Relaxed surfaces of Rb2GeCl4 (Pnma)

Miller indices refer to the conventional cell with roughly a = 8.9 Å, b = 6.8 Å, c = 14.0 Å. A slab's termination, or an adsorbate's site, needn't be the most stable one. Unless it was free, the lattice is the bulk crystal's, which may come from another functional.

A (001) slab (16 Cl, 4 Ge and 8 Rb atoms), relaxed in r2SCAN+rVV10:
28
Lattice="6.7681 0 0 0 8.8744 0 0 0 28.8785" pbc="T T F"
Rb 5.076 8.568 8.048
Cl 1.692 8.247 8.382
Cl 0.005 2.232 9.311
Cl 3.38 2.232 9.311
Cl 5.076 5.778 9.508
Rb 1.692 5.25 9.84
Ge 1.692 0.993 10.251
Ge 5.076 7.859 11.585
Rb 5.076 3.629 12.072
Cl 1.692 3.131 12.315
Cl 0.018 6.631 12.522
Cl 3.366 6.631 12.522
Cl 5.076 0.554 13.461
Rb 1.692 0.389 13.912
Rb 1.692 4.826 14.966
Cl 5.076 4.991 15.418
Cl 0.018 2.194 16.357
Cl 3.366 2.194 16.357
Cl 1.692 7.568 16.564
Rb 5.076 8.066 16.806
Ge 5.076 3.422 17.294
Ge 1.692 5.43 18.627
Rb 1.692 0.813 19.039
Cl 5.076 1.341 19.37
Cl 0.005 6.669 19.567
Cl 3.38 6.669 19.567
Cl 1.692 3.81 20.496
Rb 5.076 4.131 20.831

A (001) slab (16 Cl, 4 Ge and 8 Rb atoms), relaxed in r2SCAN+rVV10:
28
Lattice="6.7681 0 0 0 8.8744 0 0 0 28.5816" pbc="T T F"
Ge 1.692 5.394 7.988
Cl 5.076 1.419 8.705
Cl 0.003 6.77 8.697
Cl 3.381 6.77 8.697
Rb 1.692 0.87 8.827
Cl 1.692 4.043 9.931
Rb 5.076 4.151 10.147
Rb 5.076 8.46 11.233
Cl 1.692 8.241 11.825
Cl 3.396 2.203 12.679
Cl 6.756 2.203 12.679
Cl 5.076 5.714 12.892
Rb 1.692 5.237 13.188
Ge 1.692 0.991 13.654
Ge 5.076 7.883 14.928
Rb 5.076 3.638 15.393
Cl 1.692 3.16 15.689
Cl 0.012 6.672 15.903
Cl 3.372 6.672 15.903
Cl 5.076 0.634 16.756
Rb 1.692 0.415 17.348
Rb 1.692 4.723 18.435
Cl 5.076 4.832 18.65
Rb 5.076 8.005 19.755
Cl 3.387 2.104 19.884
Cl 6.765 2.104 19.884
Cl 1.692 7.455 19.876
Ge 5.076 3.48 20.593

A (103) slab (48 Cl, 12 Ge and 24 Rb atoms), relaxed in r2SCAN+rVV10:
84
Lattice="6.7681 0 0 0 30.0917 0 0 0 28.0168" pbc="T T F"
Ge 5.076 5.304 8.011
Cl 1.692 24.893 8.102
Cl 0.01 3.804 8.211
Cl 3.374 3.804 8.211
Rb 5.076 25.434 8.658
Ge 1.692 22.401 8.793
Cl 5.076 12.074 9.177
Rb 5.076 15.242 9.216
Rb 1.692 1.08 9.311
Cl 1.692 14.953 9.427
Rb 1.692 11.705 9.466
Cl 0.003 28.24 9.571
Cl 3.381 28.24 9.571
Cl 1.692 19.926 9.837
Cl 5.076 1.048 10.088
Rb 5.076 19.963 10.224
Cl 5.076 5.873 10.324
Cl 3.415 22.903 10.278
Cl 6.737 22.903 10.278
Cl 1.692 8.705 10.41
Rb 1.692 5.527 10.557
Rb 5.076 9.159 10.787
Ge 5.076 28.944 10.971
Rb 1.692 25.742 11.317
Cl 3.422 17.019 11.549
Cl 6.73 17.019 11.549
Ge 1.692 15.537 11.827
Cl 5.076 25.985 11.812
Cl 1.692 2.756 12.109
Ge 5.076 13.192 12.131
Cl 0.017 11.676 12.404
Cl 3.367 11.676 12.404
Rb 5.076 3.115 12.62
Ge 1.692 30.075 12.95
Rb 1.692 19.551 13.2
Rb 5.076 23.23 13.2
Cl 5.076 20.049 13.38
Cl 0.015 5.917 13.64
Cl 3.369 5.917 13.64
Rb 1.692 8.865 13.605
Cl 1.692 22.853 13.588
Cl 1.692 27.797 13.896
Cl 5.076 8.832 14.121
Cl 3.399 0.621 14.377
Cl 6.754 0.621 14.377
Cl 5.076 13.776 14.429
Rb 5.076 27.764 14.411
Cl 1.692 16.581 14.636
Rb 1.692 13.399 14.817
Rb 5.076 17.078 14.816
Ge 5.076 6.554 15.067
Rb 1.692 3.423 15.397
Cl 3.401 24.953 15.613
Cl 6.752 24.953 15.613
Cl 5.076 3.781 15.907
Ge 1.692 23.438 15.885
Cl 1.692 10.644 16.205
Ge 5.076 21.092 16.19
Cl 0.038 19.611 16.468
Cl 3.346 19.611 16.468
Rb 5.076 10.887 16.7
Ge 1.692 7.685 17.046
Rb 1.692 27.47 17.23
Rb 5.076 1.011 17.46
Cl 5.076 27.925 17.607
Cl 1.692 0.664 17.692
Cl 0.031 13.726 17.738
Cl 3.353 13.726 17.738
Rb 1.692 16.666 17.793
Cl 1.692 5.489 17.929
Cl 5.076 16.703 18.18
Cl 3.387 8.389 18.446
Cl 6.765 8.389 18.446
Cl 5.076 21.676 18.59
Rb 5.076 24.924 18.551
Rb 5.076 5.457 18.706
Rb 1.692 21.387 18.801
Cl 1.692 24.555 18.839
Ge 5.076 14.228 19.224
Rb 1.692 11.195 19.359
Cl 3.394 2.734 19.806
Cl 6.758 2.734 19.806
Cl 5.076 11.736 19.914
Ge 1.692 1.234 20.006

A (013) slab (48 Cl, 12 Ge and 24 Rb atoms), relaxed in r2SCAN+rVV10:
84
Lattice="8.8744 0 0 0 24.6776 0 0 0 27.0826" pbc="T T F"
Cl 3.068 10.105 8.193
Cl 1.37 22.444 8.193
Cl 2.353 4.779 8.363
Cl 2.084 17.118 8.363
Cl 8.296 2.841 8.627
Cl 5.015 15.179 8.627
Cl 6.788 9.284 8.936
Cl 6.524 21.623 8.936
Ge 8.133 7.438 9.23
Ge 5.178 19.777 9.23
Rb 0.527 11.336 9.26
Rb 3.91 23.674 9.26
Rb 5.283 3.45 9.864
Rb 3.686 7.622 9.892
Rb 4.768 12.022 9.927
Rb 8.028 15.789 9.864
Rb 0.752 19.961 9.892
Rb 8.544 24.361 9.927
Ge 1.037 3.859 10.001
Ge 3.4 16.198 10.001
Cl 2.3 1.894 10.203
Cl 2.137 14.233 10.203
Cl 6.692 6.365 10.726
Cl 6.619 18.704 10.726
Cl 0.55 8.379 10.952
Cl 3.887 20.717 10.952
Cl 5.751 0.545 11.345
Cl 7.56 12.884 11.345
Cl 3.329 4.948 11.924
Cl 1.109 17.287 11.924
Cl 2.258 11.502 12.263
Cl 2.179 23.841 12.263
Cl 5.081 9.58 12.412
Cl 8.231 21.919 12.412
Cl 6.751 3.685 12.921
Cl 6.561 16.024 12.921
Ge 7.978 1.733 13.122
Rb 0.533 5.776 13.089
Ge 5.333 14.072 13.122
Rb 3.904 18.115 13.089
Rb 3.676 2.01 13.514
Rb 0.761 14.348 13.514
Rb 8.113 10.329 13.569
Rb 5.198 22.668 13.569
Rb 4.97 6.563 13.994
Ge 3.541 10.606 13.96
Rb 8.341 18.902 13.994
Ge 0.896 22.945 13.96
Cl 2.314 8.653 14.161
Cl 2.124 20.992 14.161
Cl 0.644 2.759 14.671
Cl 3.793 15.097 14.671
Cl 6.695 0.836 14.82
Cl 6.616 13.175 14.82
Cl 7.766 7.391 15.159
Cl 5.546 19.729 15.159
Cl 1.314 11.794 15.737
Cl 3.123 24.133 15.737
Cl 4.987 3.96 16.13
Cl 8.324 16.299 16.13
Cl 2.255 5.973 16.357
Cl 2.182 18.312 16.357
Cl 6.737 10.445 16.88
Cl 6.574 22.783 16.88
Ge 5.474 8.479 17.082
Ge 7.837 20.818 17.082
Rb 0.33 0.317 17.156
Rb 8.123 4.717 17.191
Rb 0.846 8.889 17.219
Rb 4.107 12.656 17.156
Rb 5.189 17.056 17.191
Rb 3.591 21.228 17.219
Rb 4.964 1.003 17.822
Rb 8.347 13.342 17.822
Ge 3.696 4.901 17.853
Ge 0.741 17.24 17.853
Cl 2.351 3.054 18.147
Cl 2.087 15.393 18.147
Cl 3.859 9.498 18.455
Cl 0.578 21.837 18.455
Cl 6.79 7.56 18.719
Cl 6.521 19.899 18.719
Cl 7.505 2.233 18.89
Cl 5.807 14.572 18.89

A (012) slab (48 Cl, 12 Ge and 24 Rb atoms), relaxed in r2SCAN+rVV10 with the first 42 atoms held:
84
Lattice="8.8744 0 0 0 19.4923 0 0 0 31.5845" pbc="T T F"
Cl 2.202 18.366 12.241
Cl 2.235 8.591 12.272
Rb 4.879 6.425 12.503
Ge 7.912 1.659 12.607
Cl 8.289 16.499 12.82
Rb 3.649 2.03 12.965
Cl 1.251 11.919 13.102
Cl 7.624 7.574 13.612
Rb 5.225 17.462 13.75
Cl 0.585 2.993 13.894
Ge 0.962 17.834 14.108
Rb 3.996 13.067 14.211
Cl 6.64 10.902 14.443
Cl 6.672 1.126 14.473
Cl 2.235 6.27 14.676
Cl 2.202 15.987 14.707
Rb 8.433 13.821 14.938
Ge 5.399 9.055 15.042
Cl 5.022 4.403 15.255
Rb 0.788 9.426 15.4
Cl 3.186 19.315 15.537
Cl 5.688 14.97 16.047
Rb 8.086 5.366 16.185
Cl 3.852 10.389 16.33
Ge 3.475 5.738 16.543
Rb 0.441 0.971 16.646
Cl 6.64 8.522 16.908
Cl 6.672 18.298 16.878
Cl 2.235 3.891 17.142
Cl 2.202 13.666 17.111
Rb 4.879 1.725 17.373
Ge 7.912 16.451 17.477
Cl 8.289 11.799 17.69
Rb 3.649 16.822 17.835
Cl 1.251 7.219 17.972
Cl 7.624 2.874 18.482
Rb 5.225 12.762 18.62
Cl 0.585 17.786 18.765
Ge 0.962 13.134 18.978
Rb 3.996 8.367 19.081
Cl 6.64 6.202 19.313
Cl 6.672 15.918 19.343
Cl 7.79 0.857 7.525
Ge 0.751 2.286 7.626
Cl 1.393 16.209 8.519
Rb 5.394 2.644 9.141
Cl 8.58 3.73 9.098
Cl 2.002 1.076 9.208
Rb 3.912 17.691 9.27
Cl 6.519 15.541 9.389
Cl 2.15 10.923 9.74
Rb 8.493 18.304 9.983
Ge 5.191 13.794 10.081
Cl 5.091 9.111 10.453
Rb 0.798 14.07 10.619
Cl 3.321 4.35 10.777
Cl 5.678 0.098 11.139
Rb 8.111 10.016 11.493
Ge 3.478 10.448 11.558
Cl 3.909 15.098 11.552
Rb 0.61 5.527 11.758
Cl 6.656 13.068 11.758
Cl 6.666 3.554 12.087
Cl 2.208 11.239 19.498
Cl 2.218 1.725 19.827
Rb 8.264 9.266 19.827
Ge 5.396 4.344 20.026
Cl 4.966 19.187 20.033
Rb 0.763 4.776 20.091
Cl 3.197 14.694 20.446
Cl 5.553 10.443 20.807
Rb 8.076 0.723 20.965
Cl 3.783 5.681 21.132
Ge 3.684 0.999 21.503
Rb 0.381 15.981 21.601
Cl 6.724 3.869 21.844
Cl 2.355 18.744 22.196
Rb 4.962 16.593 22.314
Rb 3.481 12.148 22.443
Cl 6.872 13.716 22.376
Cl 0.294 11.063 22.486
Cl 7.482 18.075 23.065
Ge 8.123 12.507 23.959
Cl 1.084 13.936 24.06

A (010) slab (32 Cl, 8 Ge and 16 Rb atoms), relaxed in r2SCAN+rVV10 with the first 24 atoms held:
56
Lattice="8.8744 0 0 0 14.0259 0 0 0 29.4784" pbc="T T F"
Cl 3.186 1.386 13.047
Rb 0.441 2.983 13.047
Rb 4.879 4.03 13.047
Cl 7.624 5.627 13.047
Ge 5.399 7.685 13.047
Rb 0.788 8.201 13.047
Cl 3.852 9.54 13.047
Cl 8.289 11.499 13.047
Rb 5.225 12.838 13.047
Ge 0.962 13.354 13.047
Cl 6.672 1.585 14.718
Cl 2.235 5.428 14.718
Cl 6.64 8.598 14.76
Cl 2.202 12.441 14.76
Ge 7.912 0.672 16.431
Rb 3.649 1.188 16.431
Cl 0.585 2.527 16.431
Cl 5.022 4.486 16.431
Rb 8.086 5.825 16.431
Ge 3.475 6.341 16.431
Cl 1.251 8.399 16.431
Rb 3.996 9.996 16.431
Rb 8.433 11.043 16.431
Cl 5.688 12.64 16.431
Cl 6.726 1.791 7.968
Cl 2.289 5.222 7.968
Ge 7.932 0.732 9.552
Ge 3.495 6.281 9.552
Rb 3.861 1.395 9.732
Rb 8.298 5.618 9.732
Cl 1.071 8.467 9.742
Cl 5.508 12.572 9.742
Cl 0.7 2.425 9.78
Cl 5.137 4.588 9.78
Rb 3.832 9.94 9.824
Rb 8.269 11.099 9.824
Cl 6.567 8.541 11.219
Cl 2.13 12.498 11.219
Cl 6.744 1.54 11.4
Cl 2.307 5.473 11.4
Cl 6.567 8.553 18.078
Cl 2.13 12.486 18.078
Cl 6.744 1.528 18.26
Cl 2.307 5.485 18.26
Cl 3.367 1.454 19.736
Rb 0.605 2.927 19.655
Rb 5.042 4.086 19.655
Cl 7.804 5.559 19.736
Rb 0.577 8.408 19.747
Cl 3.738 9.438 19.698
Cl 8.175 11.601 19.698
Rb 5.014 12.63 19.747
Ge 5.38 7.745 19.926
Ge 0.942 13.294 19.926
Cl 6.586 8.804 21.51
Cl 2.148 12.235 21.51

A (100) slab (32 Cl, 8 Ge and 16 Rb atoms), relaxed in r2SCAN+rVV10 with the first 36 atoms held:
56
Lattice="6.7681 0 0 0 14.0259 0 0 0 36.1615" pbc="T T F"
Ge 1.692 0.672 12.387
Cl 5.076 5.627 12.676
Cl 3.405 1.585 13.627
Cl 6.747 1.585 13.627
Cl 0.021 8.598 13.66
Cl 3.363 8.598 13.66
Cl 1.692 12.64 14.611
Ge 5.076 7.685 14.9
Rb 5.076 12.838 15.074
Cl 1.692 4.486 15.277
Rb 5.076 4.03 15.421
Rb 1.692 9.996 16.303
Cl 5.076 9.54 16.447
Rb 1.692 1.188 16.65
Ge 1.692 6.341 16.824
Cl 5.076 1.386 17.113
Cl 3.405 5.428 18.065
Cl 6.747 5.428 18.065
Cl 0.021 12.441 18.097
Cl 3.363 12.441 18.097
Cl 1.692 8.399 19.049
Ge 5.076 13.354 19.337
Rb 5.076 8.201 19.511
Cl 1.692 2.527 19.714
Rb 5.076 2.983 19.858
Rb 1.692 11.043 20.741
Cl 5.076 11.499 20.884
Rb 1.692 5.825 21.087
Ge 1.692 0.672 21.262
Cl 5.076 5.627 21.55
Cl 3.405 1.585 22.502
Cl 6.747 1.585 22.502
Cl 0.021 8.598 22.534
Cl 3.363 8.598 22.534
Cl 1.692 12.64 23.486
Ge 5.076 7.685 23.774
Ge 1.692 6.807 8.316
Cl 3.389 5.658 9.324
Cl 6.763 5.658 9.324
Cl 1.692 8.511 9.991
Rb 5.076 8.378 10.815
Cl 1.692 2.553 10.863
Rb 5.076 2.963 10.946
Cl 5.076 11.518 11.755
Rb 1.692 11.137 11.894
Rb 1.692 5.789 12.285
Rb 5.076 12.802 23.876
Rb 5.076 4.124 24.268
Cl 1.692 4.505 24.407
Rb 1.692 9.975 25.215
Rb 1.692 1.365 25.346
Cl 5.076 9.566 25.299
Cl 5.076 1.498 26.17
Cl 0.005 12.671 26.838
Cl 3.379 12.671 26.838
Ge 5.076 13.82 27.845

A (101) slab (32 Cl, 8 Ge and 16 Rb atoms), relaxed in r2SCAN+rVV10 with the first 22 atoms held:
56
Lattice="6.7681 0 0 0 16.5976 0 0 0 30.1735" pbc="T T F"
Ge 1.692 12.935 12.469
Cl 1.692 1.106 12.872
Cl 3.405 14.37 13.029
Cl 6.747 14.37 13.029
Rb 5.076 0.797 13.237
Ge 1.692 3.5 13.188
Cl 5.076 10.03 13.861
Cl 1.692 6.429 13.967
Rb 1.692 9.568 13.983
Rb 5.076 6.509 14.464
Cl 3.405 3.392 14.724
Cl 6.747 3.392 14.724
Cl 1.692 12.385 15.449
Rb 5.076 12.8 15.735
Rb 1.692 15.65 15.796
Cl 5.076 16.065 16.081
Cl 0.021 8.461 16.806
Cl 3.363 8.461 16.806
Rb 1.692 5.344 17.066
Rb 5.076 2.285 17.547
Cl 5.076 5.424 17.563
Cl 1.692 1.823 17.669
Cl 1.692 7.723 7.927
Rb 5.076 7.766 8.387
Rb 1.692 10.757 8.571
Cl 5.076 11.135 8.553
Cl 0 3.697 9.255
Cl 3.384 3.697 9.255
Rb 1.692 0.828 9.653
Cl 5.076 0.48 10.026
Cl 1.692 13.739 10.122
Rb 5.076 13.97 10.082
Rb 1.692 6.216 10.694
Ge 5.076 3.488 10.767
Cl 0.016 9.221 11.069
Cl 3.368 9.221 11.069
Cl 5.076 5.88 11.232
Ge 5.076 10.68 11.539
Ge 5.076 8.329 18.332
Rb 1.692 11.046 18.336
Cl 0.026 14.083 18.488
Cl 3.358 14.083 18.488
Cl 5.076 10.762 18.606
Ge 5.076 15.471 19.13
Ge 1.692 1.227 19.927
Cl 1.692 5.98 20.231
Cl 3.401 2.596 20.497
Cl 6.751 2.596 20.497
Ge 1.692 8.313 20.689
Rb 5.076 5.567 20.848
Rb 1.692 14.462 21.359
Cl 5.076 14.603 21.398
Cl 1.692 11.419 21.529
Rb 5.076 11.016 21.826
Cl 3.397 8.143 22.202
Cl 6.755 8.143 22.202

A (102) slab (32 Cl, 8 Ge and 16 Rb atoms), relaxed in r2SCAN+rVV10 with the first 20 atoms held:
56
Lattice="6.7681 0 0 0 22.6217 0 0 0 26.8844" pbc="T T F"
Cl 1.692 4.226 11.711
Ge 1.692 1.205 11.947
Rb 5.076 4.467 12.153
Cl 1.692 21.463 12.443
Rb 5.076 21.293 12.89
Cl 3.405 1.612 13.432
Cl 6.747 1.612 13.432
Cl 0.021 12.948 13.452
Cl 3.363 12.948 13.452
Ge 5.076 14.487 13.505
Ge 1.692 16.831 13.643
Cl 0.021 7.084 13.716
Cl 3.363 7.084 13.716
Cl 3.405 18.37 13.696
Cl 6.747 18.37 13.696
Rb 1.692 10.025 14.259
Cl 5.076 9.855 14.705
Rb 1.692 4.23 14.995
Ge 5.076 7.491 15.201
Cl 5.076 4.47 15.437
Cl 0.006 6.085 8.042
Cl 3.378 6.085 8.042
Ge 5.076 7.605 8.055
Cl 0.01 0.275 8.207
Cl 3.374 0.275 8.207
Cl 0.014 11.678 8.411
Cl 3.37 11.678 8.411
Rb 1.692 3.135 8.602
Ge 1.692 10.181 8.615
Cl 5.076 2.965 9.329
Rb 1.692 20.316 9.412
Ge 5.076 0.61 9.702
Cl 5.076 20.115 9.893
Cl 5.076 7.819 10.445
Rb 1.692 13.727 10.52
Rb 1.692 7.117 10.685
Cl 5.076 14.2 10.814
Rb 5.076 17.31 11.043
Cl 1.692 10.364 11.07
Cl 1.692 16.922 11.111
Rb 5.076 10.965 11.284
Rb 1.692 20.986 15.782
Rb 1.692 14.184 16.136
Cl 5.076 14.373 16.131
Cl 5.076 20.874 16.082
Rb 5.076 1.408 16.445
Cl 1.692 17.321 16.49
Rb 5.076 17.712 16.481
Cl 1.692 1.429 16.885
Cl 1.692 11.278 17.175
Ge 1.692 8.201 17.45
Rb 5.076 11.199 17.643
Cl 1.692 5.818 17.866
Rb 5.076 5.775 18.39
Cl 3.397 8.566 18.929
Cl 6.755 8.566 18.929

A (210) slab (48 Cl, 12 Ge and 24 Rb atoms), relaxed in r2SCAN+rVV10:
84
Lattice="14.0259 0 0 0 16.1858 0 0 0 27.2689" pbc="T T F"
Cl 5.327 0.696 8.103
Cl 1.686 8.789 8.103
Cl 5.838 7.473 8.207
Cl 1.175 15.566 8.207
Cl 11.158 6.583 8.658
Cl 9.881 14.676 8.658
Rb 3.266 6.114 9.223
Rb 3.747 14.207 9.223
Ge 13.113 5.747 9.666
Rb 8.04 5.961 9.717
Ge 7.925 13.84 9.666
Rb 12.999 14.054 9.717
Cl 12.395 3.545 9.846
Cl 8.644 11.638 9.846
Ge 6.267 1.366 10.03
Cl 5.548 3.568 9.95
Ge 0.746 9.459 10.03
Cl 1.465 11.661 9.95
Rb 1.243 1.616 10.32
Rb 5.77 9.709 10.32
Rb 9.99 1.266 10.462
Rb 11.049 9.359 10.462
Cl 4.519 0.671 11.411
Cl 2.494 8.764 11.411
Cl 1.51 4.655 11.552
Cl 5.502 12.748 11.552
Cl 12.411 6.436 11.785
Cl 8.628 14.529 11.785
Cl 12.633 0.388 11.882
Cl 5.424 6.437 11.881
Cl 8.406 8.481 11.882
Cl 1.589 14.53 11.881
Cl 9.462 4.14 12.11
Cl 11.576 12.233 12.11
Rb 4.033 3.643 13.122
Rb 2.98 11.736 13.122
Rb 12.923 3.477 13.32
Rb 8.116 11.57 13.32
Ge 7.658 3.289 13.453
Ge 13.38 11.382 13.453
Cl 8.615 1.186 13.564
Cl 12.424 9.279 13.564
Cl 1.602 1.247 13.705
Cl 5.411 9.34 13.705
Ge 6.367 7.236 13.816
Ge 0.646 15.329 13.816
Rb 1.103 7.049 13.949
Rb 5.91 15.141 13.949
Rb 9.993 6.883 14.147
Rb 11.046 14.976 14.147
Cl 4.563 6.386 15.159
Cl 2.45 14.479 15.159
Cl 5.62 2.045 15.387
Cl 8.602 4.089 15.388
Cl 1.393 10.138 15.387
Cl 12.437 12.182 15.388
Cl 1.615 4.09 15.484
Cl 5.398 12.182 15.484
Cl 12.515 5.871 15.717
Cl 8.523 13.964 15.717
Cl 11.532 1.762 15.857
Cl 9.507 9.854 15.857
Rb 2.977 1.166 16.807
Rb 4.036 9.259 16.807
Rb 8.256 0.817 16.949
Rb 12.783 8.91 16.949
Ge 13.28 1.067 17.238
Ge 7.759 9.16 17.238
Cl 8.478 6.958 17.319
Cl 12.561 15.051 17.319
Cl 1.631 6.981 17.422
Cl 5.382 15.073 17.422
Rb 5.986 4.564 17.552
Ge 0.913 4.779 17.603
Rb 1.027 12.657 17.552
Ge 6.1 12.872 17.603
Rb 10.76 4.412 18.046
Rb 10.279 12.505 18.046
Cl 2.868 3.943 18.61
Cl 4.145 12.036 18.61
Cl 8.188 3.053 19.062
Cl 12.85 11.146 19.062
Cl 12.34 1.737 19.166
Cl 8.699 9.83 19.166

A (011) slab (32 Cl, 8 Ge and 16 Rb atoms), relaxed in r2SCAN+rVV10 with the first 24 atoms held:
56
Lattice="8.8744 0 0 0 15.5734 0 0 0 29.507" pbc="T T F"
Cl 6.64 7.753 12.376
Cl 6.672 15.54 12.376
Cl 7.624 4.332 12.627
Cl 5.688 12.119 12.627
Ge 5.399 6.186 13.522
Ge 7.912 13.973 13.522
Rb 0.788 6.651 13.746
Rb 3.649 14.438 13.746
Cl 2.235 3.427 14.046
Cl 2.202 11.214 14.046
Cl 0.585 0.07 14.328
Cl 3.852 7.856 14.328
Cl 5.022 1.834 15.179
Cl 8.289 9.621 15.179
Cl 6.64 6.264 15.461
Cl 6.672 14.051 15.461
Rb 8.086 3.04 15.761
Rb 5.225 10.827 15.761
Ge 3.475 3.505 15.985
Ge 0.962 11.291 15.985
Cl 1.251 5.358 16.88
Cl 3.186 13.145 16.88
Cl 2.235 1.938 17.131
Cl 2.202 9.725 17.131
Cl 2.215 6.096 7.905
Cl 2.222 13.882 7.905
Cl 5.201 4.825 9.241
Cl 8.111 12.612 9.241
Rb 8.228 6.016 9.78
Ge 3.466 6.38 9.757
Rb 5.084 13.802 9.78
Ge 0.971 14.167 9.757
Cl 3.244 0.474 10.971
Cl 2.246 4.819 11.026
Cl 1.193 8.261 10.971
Cl 2.191 12.605 11.026
Rb 0.551 1.899 11.587
Rb 3.886 9.686 11.587
Rb 4.839 2.94 11.935
Rb 8.473 10.727 11.935
Rb 4.036 6.75 17.572
Rb 0.402 14.537 17.572
Rb 4.988 0.005 17.92
Rb 8.323 7.791 17.92
Cl 7.682 1.43 18.536
Cl 6.629 4.872 18.481
Cl 5.63 9.216 18.536
Cl 6.683 12.659 18.481
Ge 5.408 3.31 19.75
Rb 0.647 3.675 19.727
Ge 7.903 11.097 19.75
Rb 3.791 11.462 19.727
Cl 3.674 4.866 20.266
Cl 0.763 12.653 20.266
Cl 6.66 3.595 21.602
Cl 6.652 11.382 21.602

A (110) slab (32 Cl, 8 Ge and 16 Rb atoms), relaxed in r2SCAN+rVV10 with the first 28 atoms held:
56
Lattice="11.1607 0 0 0 14.0259 0 0 0 25.4893" pbc="T T F"
Cl 2.084 5.627 10.641
Ge 7.893 6.341 10.816
Rb 8.032 1.188 10.921
Cl 2.613 11.499 11.044
Rb 8.308 9.996 11.132
Cl 0.314 1.585 11.392
Cl 5.868 5.428 11.426
Cl 0.262 8.598 11.406
Cl 5.868 12.441 11.373
Rb 3.429 2.983 11.667
Cl 9.124 4.486 11.754
Rb 3.705 8.201 11.877
Ge 3.843 13.354 11.983
Cl 9.653 12.64 12.158
Cl 5.612 1.386 13.332
Ge 0.261 0.672 13.507
Rb 0.4 5.825 13.612
Cl 6.141 9.54 13.735
Rb 0.675 11.043 13.822
Cl 9.397 1.585 14.117
Cl 3.842 5.428 14.083
Cl 9.397 8.598 14.063
Cl 3.791 12.441 14.097
Cl 1.491 2.527 14.445
Rb 6.957 4.03 14.358
Rb 7.233 12.838 14.568
Ge 7.372 7.685 14.674
Cl 2.021 8.399 14.848
Ge 4.821 1.254 7.351
Cl 6.426 13.726 7.762
Cl 9.738 1.322 8.225
Rb 4.572 5.974 8.493
Cl 10.302 9.853 8.462
Rb 4.599 11.175 8.516
Cl 3.152 0.203 8.633
Cl 2.377 8.649 8.565
Cl 7.952 5.518 8.68
Rb 10.881 4.012 9.047
Cl 5.426 2.723 9.06
Ge 0.246 7.924 9.181
Rb 0.154 12.93 9.295
Cl 5.997 8.556 9.577
Cl 9.268 5.47 15.912
Rb 3.95 1.096 16.194
Ge 3.859 6.102 16.308
Rb 4.384 10.014 16.442
Cl 9.838 11.303 16.43
Cl 7.313 8.508 16.81
Cl 1.727 5.377 16.924
Cl 0.952 13.823 16.857
Rb 10.666 2.851 16.973
Cl 4.963 4.173 17.027
Rb 10.693 8.052 16.996
Cl 5.527 12.703 17.265
Cl 8.839 0.3 17.727
Ge 10.444 12.771 18.138

A (203) slab (64 Cl, 16 Ge and 32 Rb atoms), relaxed in r2SCAN+rVV10 with the first 50 atoms held:
112
Lattice="6.7681 0 0 0 38.6741 0 0 0 27.7144" pbc="T T F"
Rb 1.692 24.596 11.403
Cl 0.021 7.508 11.742
Cl 3.363 7.508 11.742
Ge 1.692 18.49 11.799
Ge 5.076 9.024 12.013
Cl 1.692 16.079 11.954
Cl 1.692 21.514 11.996
Rb 1.692 30.915 12.002
Rb 1.692 37.332 12.028
Rb 1.692 4.5 12.124
Cl 5.076 31.377 12.201
Cl 1.692 27.644 12.295
Rb 5.076 15.847 12.372
Cl 5.076 4.268 12.542
Ge 1.692 11.323 12.483
Rb 5.076 21.689 12.468
Rb 5.076 28.106 12.494
Cl 5.076 37.507 12.5
Ge 5.076 1.857 12.697
Cl 3.405 12.839 12.754
Cl 6.747 12.839 12.754
Rb 5.076 34.425 13.093
Cl 3.405 18.681 13.328
Cl 6.747 18.681 13.328
Cl 1.692 33.995 13.303
Cl 5.076 8.743 14.412
Cl 0.021 24.058 14.387
Cl 3.363 24.058 14.387
Rb 1.692 8.314 14.621
Ge 1.692 2.207 15.018
Cl 0.021 29.899 14.96
Cl 3.363 29.899 14.96
Cl 1.692 5.231 15.214
Rb 1.692 14.632 15.22
Rb 1.692 21.05 15.247
Ge 5.076 31.415 15.231
Cl 1.692 38.471 15.172
Rb 1.692 26.891 15.342
Cl 5.076 15.094 15.419
Cl 1.692 11.362 15.513
Rb 5.076 38.239 15.59
Rb 5.076 5.406 15.686
Rb 5.076 11.824 15.713
Cl 5.076 21.225 15.719
Ge 1.692 33.715 15.702
Cl 5.076 26.659 15.761
Ge 5.076 24.249 15.915
Cl 3.405 35.231 15.973
Cl 6.747 35.231 15.973
Rb 5.076 18.142 16.311
Cl 5.076 2.327 7.777
Rb 1.692 2.187 8.041
Cl 0.018 17.923 8.032
Cl 3.366 17.923 8.032
Cl 0.011 23.723 8.648
Cl 3.373 23.723 8.648
Ge 1.692 34.922 8.622
Cl 1.692 37.681 8.729
Rb 1.692 20.748 8.785
Ge 5.076 25.228 8.798
Cl 5.076 8.839 8.923
Rb 1.692 15.154 8.861
Cl 1.692 32.36 8.894
Cl 1.692 5.238 9.015
Rb 1.692 8.394 8.999
Rb 5.076 32.262 9.134
Rb 5.076 5.204 9.278
Cl 5.076 14.897 9.329
Rb 5.076 38.102 9.255
Ge 5.076 18.06 9.54
Cl 5.076 20.437 9.502
Cl 3.395 29.085 9.671
Cl 6.758 29.085 9.671
Ge 1.692 27.62 9.804
Rb 5.076 11.864 9.888
Cl 1.692 11.642 10.038
Cl 3.422 35.03 10.161
Cl 6.73 35.03 10.161
Cl 0.033 1.682 11.185
Cl 3.351 1.682 11.185
Cl 5.076 25.186 11.194
Cl 3.417 2.383 16.529
Cl 6.735 2.383 16.529
Cl 1.692 17.553 16.52
Cl 0.038 7.709 17.554
Cl 3.346 7.709 17.554
Cl 5.076 31.096 17.676
Rb 1.692 30.875 17.826
Ge 5.076 15.118 17.911
Cl 0.01 13.654 18.044
Cl 3.374 13.654 18.044
Cl 1.692 22.302 18.212
Ge 1.692 24.679 18.175
Cl 1.692 27.842 18.385
Rb 1.692 37.534 18.437
Rb 1.692 4.637 18.459
Rb 1.692 10.476 18.581
Rb 5.076 34.344 18.715
Cl 5.076 37.501 18.699
Cl 5.076 10.379 18.821
Cl 1.692 33.9 18.791
Ge 1.692 17.51 18.916
Rb 5.076 21.991 18.93
Rb 5.076 27.585 18.854
Cl 5.076 5.057 18.985
Ge 5.076 7.817 19.093
Cl 3.395 19.015 19.067
Cl 6.758 19.015 19.067
Rb 5.076 1.877 19.673
Cl 3.403 24.815 19.683
Cl 6.75 24.815 19.683
Cl 1.692 1.737 19.937
